Relaxed structures: Fm-3m LiBr(100) on Fd-3m MgSc2S4(100)

4 cells of LiBr(100) on 1 of MgSc2S4(100), with [01-1] along [011]; the film is strained by −2.3% and −2.3% in the plane and +1.8% along its normal. The learned potential PET-MAD placed the film on the substrate, for up to three pairs of terminations. DFT then relaxed up to 6 Å on each side of the interface, with the rest of the substrate held and the rest of the film rigid, and the same atoms of each slab alone.

The interface (28 Br, 28 Li, 7 Mg, 28 S and 14 Sc atoms), relaxed in r2SCAN+rVV10:
105
Lattice="7.5195 0 0 0 7.5195 0 0 0 51.84" pbc="T T F"
S 5.631 0.377 6.704
S 1.776 1.713 7.439
Sc 3.732 0.363 7.993
Mg 7.416 0.268 8.216
S 3.67 5.584 9.378
Sc 1.825 3.394 9.473
S 0.039 5.493 9.624
S 7.278 2.042 9.946
Sc 5.59 3.922 9.942
S 3.916 1.965 9.951
Mg 3.811 7.317 11.195
S 1.825 3.767 12.166
Sc 0.116 5.681 12.312
Sc 0.025 1.949 12.421
S 5.797 3.899 12.397
S 1.787 0.047 12.469
S 5.83 7.513 12.484
Mg 3.76 3.76 13.706
Sc 1.88 0 15.036
Sc 5.64 0 15.036
S 0 1.769 14.957
S 0 5.751 14.957
S 3.76 1.769 15.114
S 3.76 5.751 15.114
Mg 0 3.76 16.365
S 1.991 0 17.616
S 5.529 0 17.616
Sc 3.76 1.88 17.694
Sc 3.76 5.64 17.694
S 1.991 3.76 17.773
S 5.529 3.76 17.773
Mg 0 0 19.024
S 3.76 5.531 20.243
S 3.764 2.033 20.305
S 7.513 2.042 20.335
Sc 1.855 3.829 20.364
Sc 5.649 3.828 20.361
S 7.506 5.583 20.489
Mg 3.894 7.474 21.617
Sc 7.513 1.9 22.793
S 1.759 3.753 22.898
S 1.853 0.081 23.049
S 5.776 3.779 22.963
S 5.722 0.183 23.182
Sc 7.505 5.746 23.209
Mg 3.794 2.517 23.683
S 0.29 5.865 25.582
Sc 2.266 7.268 25.59
S 3.142 1.918 25.835
Li 0.029 5.409 28.036
Li 3.876 1.815 28.2
Br 2.071 7.238 28.302
Br 5.725 3.604 28.41
Br 5.756 7.36 28.435
Br 1.923 3.605 28.624
Li 0.021 1.79 28.745
Li 3.932 5.356 28.842
Li 5.737 7.351 31.178
Br 0.1 1.683 31.307
Br 3.848 1.694 31.274
Li 1.953 3.599 31.251
Li 5.751 3.588 31.271
Br 0.094 5.491 31.321
Br 3.859 5.479 31.348
Li 1.976 7.341 31.496
Li 0.096 1.707 34.089
Li 3.856 1.707 34.089
Br 1.976 3.587 34.089
Br 5.736 3.587 34.089
Li 0.096 5.467 34.089
Li 3.856 5.467 34.089
Br 1.976 7.347 34.089
Br 5.736 7.347 34.089
Br 0.096 1.707 36.859
Br 3.856 1.707 36.859
Li 1.976 3.587 36.859
Li 5.736 3.587 36.859
Br 0.096 5.467 36.859
Br 3.856 5.467 36.859
Li 1.976 7.347 36.859
Li 5.736 7.347 36.859
Li 0.096 1.707 39.629
Li 3.856 1.707 39.629
Br 1.976 3.587 39.629
Br 5.736 3.587 39.629
Li 0.096 5.467 39.629
Li 3.856 5.467 39.629
Br 1.976 7.347 39.629
Br 5.736 7.347 39.629
Br 0.103 1.704 42.349
Br 3.863 1.704 42.349
Br 0.103 5.464 42.349
Br 3.863 5.464 42.349
Li 1.989 3.592 42.446
Li 5.749 3.592 42.446
Li 1.989 7.351 42.446
Li 5.749 7.351 42.446
Li 0.093 1.707 44.923
Li 3.853 1.707 44.923
Li 0.093 5.467 44.923
Li 3.853 5.467 44.923
Br 1.973 3.583 45.177
Br 5.733 3.583 45.177
Br 1.973 7.343 45.177
Br 5.733 7.343 45.177

The strained slab of Fm-3m LiBr(100) alone (28 Br and 28 Li atoms), relaxed in r2SCAN+rVV10:
56
Lattice="7.5195 0 0 0 7.5195 0 0 0 30.24" pbc="T T F"
Br 1.984 3.583 6.797
Br 5.743 3.581 6.797
Br 1.983 7.343 6.8
Br 5.744 7.341 6.798
Li 0.097 1.707 7.059
Li 3.856 1.705 7.061
Li 0.097 5.458 7.058
Li 3.86 5.462 7.058
Li 1.981 3.589 9.527
Li 5.739 3.589 9.524
Li 1.98 7.348 9.508
Li 5.742 7.348 9.513
Br 0.103 1.707 9.634
Br 3.864 1.705 9.634
Br 0.104 5.466 9.635
Br 3.863 5.464 9.635
Li 0.101 1.707 12.355
Li 3.861 1.707 12.355
Br 1.981 3.587 12.355
Br 5.741 3.587 12.355
Li 0.101 5.467 12.355
Li 3.861 5.467 12.355
Br 1.981 7.347 12.355
Br 5.741 7.347 12.355
Br 0.101 1.707 15.125
Br 3.861 1.707 15.125
Li 1.981 3.587 15.125
Li 5.741 3.587 15.125
Br 0.101 5.467 15.125
Br 3.861 5.467 15.125
Li 1.981 7.347 15.125
Li 5.741 7.347 15.125
Li 0.101 1.707 17.895
Li 3.861 1.707 17.895
Br 1.981 3.587 17.895
Br 5.741 3.587 17.895
Li 0.101 5.467 17.895
Li 3.861 5.467 17.895
Br 1.981 7.347 17.895
Br 5.741 7.347 17.895
Br 0.108 1.704 20.615
Br 3.868 1.704 20.615
Br 0.108 5.464 20.615
Br 3.868 5.464 20.615
Li 1.994 3.592 20.712
Li 5.754 3.592 20.712
Li 1.994 7.351 20.712
Li 5.754 7.351 20.712
Li 0.099 1.707 23.189
Li 3.858 1.707 23.189
Li 0.099 5.467 23.189
Li 3.858 5.467 23.189
Br 1.978 3.583 23.443
Br 5.738 3.583 23.443
Br 1.978 7.343 23.443
Br 5.738 7.343 23.443
